Relaxed point defects in HfVB4 (Immm)

Each is one defect in a periodic cell, named by the atoms that it adds and removes. Nearby atoms may have rearranged, and its site needn't be the most stable one. Unless it was free, the lattice is the bulk crystal's, which may come from another functional.

One interstitial H atom (B32HHf8V8, net moment 5.5 μB), relaxed in r2SCAN with the lattice free:
49
Lattice="12.2973 0 0 -18.446 5.299 0.0007 -18.446 0.0009 6.6362" pbc="T T T"
H 0.004 1.922 0.249
B -9.214 1.77 1.636
B -6.145 1.77 1.63
B -3.076 1.77 1.636
B -15.37 3.53 1.633
B -9.217 3.53 1.633
B -6.145 3.525 1.632
B -7.682 0.884 1.661
B -4.608 0.884 1.661
B -1.55 0.867 1.69
B 1.557 0.867 1.69
B 0.004 1.767 1.665
B -12.294 3.568 1.682
B -19.981 4.414 1.663
B -16.903 4.414 1.663
B -13.834 4.426 1.665
B -10.753 4.426 1.665
V -6.145 0.002 3.306
V -3.068 0.004 3.306
V 3.075 0.004 3.306
Hf -16.903 2.651 3.304
Hf -13.834 2.652 3.306
Hf -10.753 2.652 3.306
Hf -7.684 2.651 3.304
V -18.442 5.295 3.303
B -7.683 0.88 4.944
B -4.607 0.88 4.944
B -18.442 1.76 4.929
B -26.128 4.419 4.948
B -23.054 4.419 4.948
B -19.981 4.424 4.947
B -16.903 4.424 4.947
B -13.831 0.882 4.951
B -10.757 0.882 4.951
B -15.365 1.772 4.976
B -12.294 1.77 4.978
B -9.223 1.772 4.976
B -24.591 3.526 4.979
B -21.52 3.533 4.975
B -18.442 3.539 4.963
B -15.365 3.533 4.975
Hf -15.37 0.005 6.624
Hf -9.217 0.005 6.624
V -26.127 2.65 6.623
V -23.055 2.65 6.623
V -20.034 2.673 6.617
V -16.851 2.673 6.617
Hf -30.74 5.299 6.625
Hf -24.591 5.276 6.623
